Relaxed structures: Pnnm CrB4(101) on Fm-3m CaO(100)

2 cells of CrB4(101) on 5 of CaO(100), with [11-1] along [01-3]; the film is strained by −1.7% and −2.6% in the plane and +1.0% along its normal. The learned potential PET-MAD placed the film on the substrate, for up to three pairs of terminations. DFT then relaxed up to 6 Å on each side of the interface, with the rest of the substrate held and the rest of the film rigid, and the same atoms of each slab alone.

The interface (80 B, 40 Ca, 20 Cr and 40 O atoms), relaxed in r2SCAN+rVV10:
180
Lattice="3.3892 6.7783 0 -6.7783 3.3892 0 0 0 43.2" pbc="T T F"
Ca -1.694 1.692 6.652
O -3.39 3.386 6.683
O -0.001 3.386 6.683
Ca -5.083 5.081 6.652
Ca -1.694 5.081 6.652
Ca 1.696 5.081 6.652
O -3.39 6.775 6.683
O -0.001 6.775 6.683
O 3.389 6.775 6.683
Ca -1.694 8.47 6.652
O -1.695 1.694 9.028
Ca -6.778 3.388 9.018
Ca -3.389 3.388 9.018
Ca 0.001 3.388 9.018
O -5.085 5.084 9.028
O -1.695 5.084 9.028
O 1.694 5.084 9.028
Ca -3.389 6.777 9.018
Ca 0.001 6.777 9.018
O -1.695 8.473 9.028
O 0 0 11.41
Ca -1.695 1.695 11.41
O -3.389 3.389 11.41
O 0 3.389 11.41
Ca -5.084 5.084 11.41
Ca -1.695 5.084 11.41
Ca 1.695 5.084 11.41
O -3.389 6.778 11.41
O 0 6.778 11.41
Ca -1.695 8.473 11.41
Ca 0 0 13.806
O -1.695 1.695 13.806
Ca -3.389 3.389 13.806
Ca 0 3.389 13.806
O -5.084 5.084 13.806
O -1.695 5.084 13.806
O 1.695 5.084 13.806
Ca -3.389 6.778 13.806
Ca 0 6.778 13.806
O -1.695 8.473 13.806
O 0 0 16.203
Ca -1.695 1.695 16.203
O -3.389 3.389 16.203
O 0 3.389 16.203
Ca -5.084 5.084 16.203
Ca -1.695 5.084 16.203
Ca 1.695 5.084 16.203
O -3.389 6.778 16.203
O 0 6.778 16.203
Ca -1.695 8.473 16.203
Ca 0 0 18.599
O -1.695 1.695 18.599
Ca -3.389 3.389 18.599
Ca 0 3.389 18.599
O -5.084 5.084 18.599
O -1.695 5.084 18.599
O 1.695 5.084 18.599
Ca -3.389 6.778 18.599
Ca 0 6.778 18.599
O -1.695 8.473 18.599
Ca 1.708 5.088 20.918
Ca -1.697 1.684 20.971
O -3.376 3.402 20.961
O 0.036 3.43 21.002
Ca -5.067 5.097 20.978
Ca -1.683 5.1 20.995
O 0.036 6.745 21.021
O -3.411 6.81 21.02
O 3.366 6.755 21.001
Ca -1.702 8.476 20.98
O -1.695 1.675 23.22
O -5.05 5.121 23.242
O -1.715 8.5 23.222
Ca -3.378 3.392 23.337
O -1.638 5.11 23.303
Ca -0.067 3.321 23.383
Ca -6.679 3.486 23.439
Ca -3.317 6.697 23.508
Ca -0.054 6.886 23.474
O 1.754 4.997 24.077
B 1.865 5.223 25.487
B -2.145 8.739 25.911
B -3.236 3.512 26.04
B -0.424 3.602 26.072
B -0.189 2.009 26.173
B -3.983 4.945 26.216
B 1.131 6.626 26.228
B -1.858 7.149 26.224
Cr 1.512 3.264 26.531
Cr -1.865 4.973 26.476
Cr 3.214 6.681 26.533
Cr -0.179 8.372 26.538
B 0.335 4.983 26.714
B -3.585 7.999 26.669
B -1.838 2.883 26.797
B -4.813 3.267 26.774
B -5.576 4.759 26.938
B -3.26 6.347 26.883
B -0.454 6.447 26.933
B -1.57 1.222 26.953
B -4.204 2.41 28.326
B -1.88 3.946 28.321
B 0.903 4.117 28.285
B -3.585 9.01 28.278
B 1.155 2.433 28.497
B -2.672 5.446 28.488
B 2.406 7.127 28.502
B -0.544 7.509 28.508
Cr -2.21 2.045 28.911
Cr -5.598 3.726 28.913
Cr -0.511 5.429 28.9
Cr -3.904 7.125 28.901
B -0.469 3.348 29.27
B -3.432 3.727 29.278
B 1.655 5.422 29.279
B -2.186 8.428 29.27
B -0.202 1.681 29.444
B -4.215 5.229 29.437
B -1.9 6.761 29.441
B 0.876 6.921 29.451
B -2.834 2.863 30.755
B -0.525 4.39 30.752
B 2.25 4.557 30.755
B -2.219 9.474 30.752
B 0.382 0.81 30.937
B -1.312 5.893 30.937
B -4.261 6.271 30.936
B 0.823 7.966 30.936
Cr -0.843 2.497 31.328
Cr -4.233 4.19 31.329
Cr 0.851 5.885 31.329
Cr -2.537 7.58 31.328
B -4.2 2.112 31.723
B 0.884 3.807 31.723
B -2.07 4.183 31.725
B -3.764 9.266 31.725
B -1.157 0.602 31.906
B -5.628 5.522 31.905
B -2.851 5.686 31.906
B -0.544 7.217 31.905
B -4.269 3.157 33.195
B -1.494 3.306 33.198
B 0.815 4.852 33.195
B -3.188 8.39 33.198
B -1.22 1.638 33.368
B -5.051 4.655 33.371
B 0.033 6.35 33.371
B -2.915 6.722 33.368
Cr 0.511 2.951 33.746
Cr -2.878 4.646 33.747
Cr 2.205 6.34 33.747
Cr -1.184 8.035 33.746
B -2.85 2.559 34.154
B -5.801 2.943 34.156
B -0.718 4.638 34.156
B -4.544 7.643 34.154
B 0.178 1.044 34.341
B -4.288 5.971 34.342
B -1.517 6.128 34.341
B 0.796 7.666 34.342
B -2.948 3.607 35.718
B -0.167 3.739 35.725
B 2.136 5.302 35.718
B -1.862 8.823 35.725
B 0.103 2.074 35.907
B -3.73 5.104 35.917
B 1.354 6.799 35.917
B -1.591 7.157 35.907
Cr -3.26 1.689 36.101
Cr -6.652 3.392 36.101
Cr -1.568 5.087 36.101
Cr -4.955 6.773 36.101
B -1.562 2.96 36.438
B -4.532 3.397 36.436
B 0.552 5.092 36.436
B -3.257 8.044 36.438
B -1.303 1.36 36.629
B -5.289 4.831 36.626
B -2.998 6.444 36.629
B -0.205 6.525 36.626

The strained slab of Pnnm CrB4(101) alone (80 B and 20 Cr atoms), relaxed in r2SCAN+rVV10:
100
Lattice="3.3892 6.7783 0 -6.7783 3.3892 0 0 0 24" pbc="T T F"
B -3.192 3.555 6.629
B -0.402 3.66 6.629
B 1.892 5.25 6.629
B -2.097 8.744 6.629
B -0.155 2.075 6.869
B -3.945 4.972 6.869
B 1.139 6.666 6.869
B -1.85 7.159 6.869
Cr 1.541 3.313 7.19
Cr -1.845 4.998 7.19
Cr 3.239 6.693 7.19
Cr -0.154 8.397 7.19
B -1.81 2.919 7.414
B -4.763 3.303 7.414
B 0.321 4.998 7.414
B -3.505 8.003 7.414
B -1.539 1.266 7.593
B -5.537 4.788 7.593
B -3.234 6.35 7.593
B -0.454 6.483 7.593
B -4.168 2.44 8.982
B -1.853 3.966 8.982
B 0.916 4.135 8.982
B -3.548 9.05 8.982
B 1.178 2.457 9.17
B -2.649 5.465 9.17
B 2.435 7.16 9.17
B -0.517 7.541 9.17
Cr -2.182 2.07 9.578
Cr -5.57 3.76 9.578
Cr -0.486 5.454 9.578
Cr -3.876 7.153 9.578
B -0.451 3.374 9.945
B -3.402 3.754 9.947
B 1.682 5.449 9.947
B -2.146 8.457 9.945
B -0.176 1.706 10.115
B -4.183 5.253 10.115
B -1.871 6.79 10.115
B 0.901 6.948 10.115
B -2.808 2.89 11.428
B -0.499 4.417 11.425
B 2.276 4.585 11.428
B -2.194 9.501 11.425
B 0.408 0.837 11.61
B -1.286 5.921 11.61
B -4.235 6.298 11.609
B 0.849 7.993 11.609
Cr -0.817 2.524 12.001
Cr -4.207 4.218 12.002
Cr 0.877 5.912 12.002
Cr -2.512 7.608 12.001
B -4.174 2.14 12.395
B 0.91 3.834 12.395
B -2.044 4.21 12.397
B -3.738 9.294 12.397
B -1.131 0.629 12.579
B -5.602 5.549 12.577
B -2.825 5.713 12.579
B -0.518 7.244 12.577
B -4.243 3.185 13.867
B -1.468 3.333 13.871
B 0.841 4.879 13.867
B -3.162 8.417 13.871
B -1.194 1.665 14.041
B -5.025 4.683 14.043
B 0.059 6.377 14.043
B -2.889 6.749 14.041
Cr 0.537 2.978 14.419
Cr -2.852 4.673 14.42
Cr 2.231 6.367 14.42
Cr -1.158 8.062 14.419
B -2.824 2.586 14.827
B -5.776 2.971 14.829
B -0.692 4.665 14.829
B -4.519 7.67 14.827
B 0.204 1.072 15.013
B -4.262 5.999 15.014
B -1.491 6.155 15.013
B 0.822 7.693 15.014
B -2.922 3.635 16.391
B -0.141 3.767 16.398
B 2.161 5.329 16.391
B -1.836 8.851 16.398
B 0.129 2.101 16.58
B -3.704 5.131 16.589
B 1.379 6.826 16.589
B -1.566 7.184 16.58
Cr -3.235 1.717 16.773
Cr -6.626 3.419 16.774
Cr -1.543 5.114 16.774
Cr -4.929 6.8 16.773
B -1.536 2.988 17.111
B -4.506 3.424 17.109
B 0.578 5.119 17.109
B -3.231 8.072 17.111
B -1.277 1.387 17.302
B -5.263 4.858 17.299
B -2.972 6.471 17.302
B -0.179 6.552 17.299
